Relaxed structures from a DFT study of interstitial O at the asymmetric 64° grain boundary (8 -9 1 12)/(3 2 -5 -18) in hcp Ru

They can include metastable forms and reference structures, such as a clean host or a free molecule. Learned potentials proposed many of the starting structures, and made any amorphous part.

The boundary with its guest (O2Ru286), relaxed in r2SCAN:
288
Lattice="10.6408 0 -0.0012 1.3638 11.6981 -0.0062 -0.0078 -5.53 31.6758" pbc="T T T"
Ru 10.721 4.667 0.036
Ru 2.487 3.446 0.223
Ru 3.678 5.816 0.178
Ru 6.098 4.584 0.387
Ru 4.892 2.228 0.468
Ru 8.49 3.372 0.626
Ru 7.286 1.012 0.701
Ru 10.877 2.147 0.821
Ru 11.048 11.5 0.892
Ru 2.672 0.931 1.051
Ru 2.849 10.285 1.14
Ru 5.229 9.058 1.34
Ru 6.422 11.42 1.27
Ru 8.835 10.202 1.483
Ru 7.619 7.859 1.584
Ru 11.241 9.015 1.69
Ru 10.037 6.641 1.774
Ru 3.015 7.763 1.891
Ru 1.803 5.425 1.988
Ru 4.221 4.192 2.117
Ru 5.398 6.55 2.154
Ru 7.788 5.337 2.338
Ru 6.606 2.965 2.441
Ru 10.212 4.109 2.559
Ru 9.025 1.751 2.659
Ru 1.969 2.909 2.732
Ru 0.768 0.533 2.813
Ru 4.433 1.66 3.042
Ru 4.569 11.02 3.115
Ru 6.779 0.472 3.315
Ru 6.95 9.81 3.316
Ru 10.547 10.891 3.447
Ru 9.343 8.585 3.506
Ru 1.138 7.408 3.636
Ru 2.325 9.728 3.771
Ru 4.7 8.518 3.875
Ru 3.498 6.198 3.992
Ru 7.131 7.245 4.128
Ru 5.947 4.911 4.183
Ru 8.32 3.74 4.341
Ru 9.495 6.136 4.262
Ru 3.642 3.728 4.515
Ru 1.338 4.862 4.534
Ru 2.496 1.209 4.64
Ru 10.74 2.527 4.559
Ru 6.139 2.41 5.042
Ru 8.53 1.083 5.149
Ru 4.861 0.134 5.248
Ru 0.234 -0.004 5.323
Ru 8.659 10.497 5.322
Ru 11.032 9.4 5.585
Ru 6.382 9.211 5.713
Ru 5.235 6.873 5.85
Ru 2.919 8.077 5.835
Ru 4.023 10.398 5.771
Ru 11.286 6.948 6.024
Ru 8.935 7.963 6.066
Ru 10.012 4.618 6.163
Ru 7.378 5.313 6.352
O 0.671 2 6.45
Ru 3.897 2.626 6.521
Ru 3.089 5.429 6.588
Ru 8.353 2.86 6.795
Ru 2.165 0.784 7.092
Ru 6.754 0.546 7.162
Ru 1.519 3.519 7.38
Ru 1.862 10.349 7.543
Ru 7.007 7.588 7.596
Ru 6.083 3.141 7.67
Ru 6.435 10.299 7.884
Ru 10.289 1.274 7.983
Ru 4.482 8.281 8.027
Ru 5.401 5.675 8.14
Ru 11.465 5.835 8.066
Ru 10.666 8.518 8.129
Ru 4.451 1.031 8.352
Ru 8.706 -0.703 8.528
Ru 9.759 3.927 8.589
Ru 3.671 3.723 8.776
Ru 9.032 6.461 8.774
Ru 2.699 -0.967 8.886
Ru 7.956 1.928 9.126
Ru 3.082 6.284 9.152
Ru 8.355 9.059 9.247
Ru 1.969 1.715 9.455
Ru 7.319 4.513 9.492
Ru 2.341 8.786 9.574
Ru 6.315 -0.073 9.711
Ru 1.341 4.197 9.917
Ru 0.244 -0.312 9.968
Ru 6.583 7.063 10.013
Ru 5.574 2.517 10.193
Ru 11.212 6.883 10.283
Ru 5.918 9.621 10.362
Ru 10.216 2.231 10.471
Ru 4.887 5.098 10.627
Ru 10.56 9.418 10.618
Ru 3.859 0.509 10.809
Ru 9.508 4.881 10.913
Ru 4.222 7.683 11.005
Ru 8.509 0.264 11.077
Ru 3.202 3.092 11.291
Ru 8.831 7.43 11.281
Ru 2.155 -1.468 11.431
Ru 7.799 2.88 11.541
Ru 6.776 -1.703 11.726
Ru 2.485 5.693 11.684
Ru 1.457 1.095 11.921
Ru 7.122 5.438 11.977
Ru 1.793 8.27 12.099
Ru 6.095 0.878 12.177
Ru 0.756 3.687 12.372
Ru 6.417 8.033 12.409
Ru 10.387 -0.872 12.527
Ru 5.409 3.465 12.634
Ru 4.376 -1.107 12.813
Ru 10.711 6.277 12.772
Ru 9.687 1.701 12.979
Ru 4.71 6.053 13.073
Ru 10.031 8.846 13.178
Ru 3.695 1.467 13.295
Ru 9.007 4.286 13.431
Ru 4.027 8.611 13.49
Ru 7.975 -0.283 13.612
Ru 2.998 4.062 13.719
Ru 1.969 -0.514 13.916
Ru 8.316 6.869 13.852
Ru 7.292 2.295 14.074
Ru 2.308 6.642 14.141
Ru 6.264 -2.258 14.276
Ru 1.286 2.066 14.366
Ru 6.595 4.887 14.501
Ru 0.249 -2.487 14.563
Ru 5.574 0.309 14.703
Ru 11.236 4.656 14.802
Ru 5.908 7.459 14.937
Ru 10.205 0.076 14.999
Ru 4.885 2.894 15.158
Ru 10.542 7.233 15.223
Ru 3.861 -1.668 15.367
Ru 9.519 2.663 15.436
Ru 4.192 5.476 15.597
Ru 8.491 -1.903 15.651
Ru 3.162 0.902 15.794
Ru 8.832 5.25 15.879
Ru 3.502 8.055 16.022
Ru 7.801 0.676 16.076
Ru 2.475 3.489 16.236
Ru 8.132 7.82 16.306
Ru 1.451 -1.081 16.45
Ru 7.109 3.258 16.515
Ru 6.085 -1.307 16.736
Ru 1.789 6.075 16.674
Ru 0.757 1.495 16.871
Ru 6.419 5.843 16.97
Ru 11.744 8.639 17.11
Ru 5.398 1.265 17.172
Ru 10.707 4.086 17.307
Ru 5.729 8.41 17.397
Ru 9.685 -0.49 17.532
Ru 4.702 3.857 17.599
Ru 3.677 -0.717 17.821
Ru 10.024 6.666 17.757
Ru 8.995 2.09 17.954
Ru 4.019 6.435 18.061
Ru 7.966 -2.459 18.183
Ru 2.987 1.866 18.242
Ru 8.298 4.684 18.378
Ru 1.962 -2.695 18.495
Ru 7.283 0.098 18.6
Ru 2.306 4.45 18.694
Ru 1.282 -0.125 18.901
Ru 7.618 7.258 18.86
Ru 6.584 2.687 19.039
Ru 1.606 7.024 19.146
Ru 5.576 -1.881 19.264
Ru 11.237 2.465 19.301
Ru 5.898 5.274 19.496
Ru 10.2 -2.118 19.574
Ru 4.871 0.714 19.696
Ru 10.536 5.056 19.752
Ru 5.218 7.855 19.947
Ru 9.509 0.459 19.989
Ru 4.194 3.272 20.132
Ru 9.839 7.62 20.242
Ru 3.163 -1.278 20.392
Ru 8.791 3.06 20.382
Ru 3.485 5.888 20.596
Ru 7.772 -1.531 20.668
Ru 2.486 1.271 20.76
Ru 8.135 5.642 20.864
Ru 7.106 1.054 21.046
Ru 1.433 -3.266 21.055
Ru 1.777 3.921 21.202
Ru 6.075 -3.469 21.311
Ru 0.781 -0.732 21.39
Ru 6.42 3.635 21.48
Ru 5.41 -0.911 21.66
Ru 11.749 6.464 21.705
Ru 10.652 1.954 21.756
Ru 5.678 6.225 21.962
Ru 9.652 -2.634 22.099
Ru 4.675 1.639 22.181
Ru 10.024 4.437 22.218
Ru 3.638 -2.907 22.426
Ru 8.912 -0.132 22.521
Ru 4.038 4.223 22.547
Ru 9.295 7.119 22.787
Ru 2.961 -0.309 22.899
Ru 8.322 2.429 22.897
Ru 2.234 2.225 23.084
Ru 3.287 6.855 23.145
Ru 7.542 5.121 23.321
Ru 1.327 -2.366 23.544
Ru 6.593 0.477 23.533
Ru 7.512 -2.13 23.646
Ru 0.528 0.317 23.607
Ru 1.704 4.878 23.69
Ru 5.559 -4.147 23.789
Ru 5.91 3.011 24.003
Ru 10.131 -4.198 24.13
Ru 4.986 -1.436 24.077
Ru 10.475 2.633 24.293
Ru 5.239 5.606 24.511
Ru 9.829 5.368 24.581
Ru 3.641 3.292 24.878
Ru 8.905 0.723 25.085
Ru 8.096 3.526 25.152
O 11.326 4.168 25.218
Ru 4.615 0.839 25.321
Ru 1.981 1.534 25.51
Ru 3.059 -1.811 25.607
Ru 0.707 -0.796 25.649
Ru 9.075 -1.925 25.838
Ru 6.758 -0.721 25.823
Ru 7.971 -4.246 25.902
Ru 5.611 -3.059 25.96
Ru 0.961 -3.248 26.088
Ru 11.759 6.156 26.35
Ru 3.335 -4.345 26.351
Ru 7.132 6.018 26.425
Ru 3.464 5.069 26.524
Ru 5.854 3.742 26.631
Ru 9.498 4.943 27.033
Ru 10.656 1.29 27.139
Ru 1.253 3.624 27.114
Ru 8.352 2.424 27.158
Ru 3.674 2.411 27.332
Ru 2.499 0.016 27.411
Ru 4.862 -1.093 27.545
Ru 6.046 1.241 27.49
Ru 8.495 -0.046 27.681
Ru 7.294 -2.366 27.798
Ru 9.668 -3.576 27.902
Ru 10.856 -1.256 28.037
Ru 1.447 -4.739 28.226
Ru 2.65 -2.433 28.167
Ru 5.043 -3.658 28.357
Ru 5.214 5.68 28.358
Ru 7.425 -4.868 28.558
Ru 7.56 4.491 28.631
Ru 10.025 3.243 28.941
Ru 11.225 5.619 28.86
Ru 2.968 4.4 29.014
Ru 1.781 2.043 29.114
Ru 5.387 3.187 29.232
Ru 4.205 0.814 29.335
Ru 6.596 -0.398 29.519
Ru 7.773 1.96 29.556
Ru 10.191 0.727 29.685
Ru 8.978 -1.611 29.782
Ru 1.957 -0.49 29.899
Ru 0.752 -2.863 29.983
Ru 4.374 -1.707 30.089
Ru 3.158 -4.05 30.19
Ru 6.764 -2.906 30.333
Ru 5.571 -5.269 30.403
Ru 9.145 -4.133 30.533
Ru 9.321 5.221 30.622
Ru 0.946 -5.348 30.781
Ru 1.116 4.005 30.852
Ru 3.503 2.78 31.047
Ru 4.708 5.14 30.972
Ru 7.102 3.924 31.205
Ru 5.895 1.568 31.286
Ru 8.315 0.336 31.495
Ru 9.506 2.706 31.45
Ru 1.272 1.485 31.637
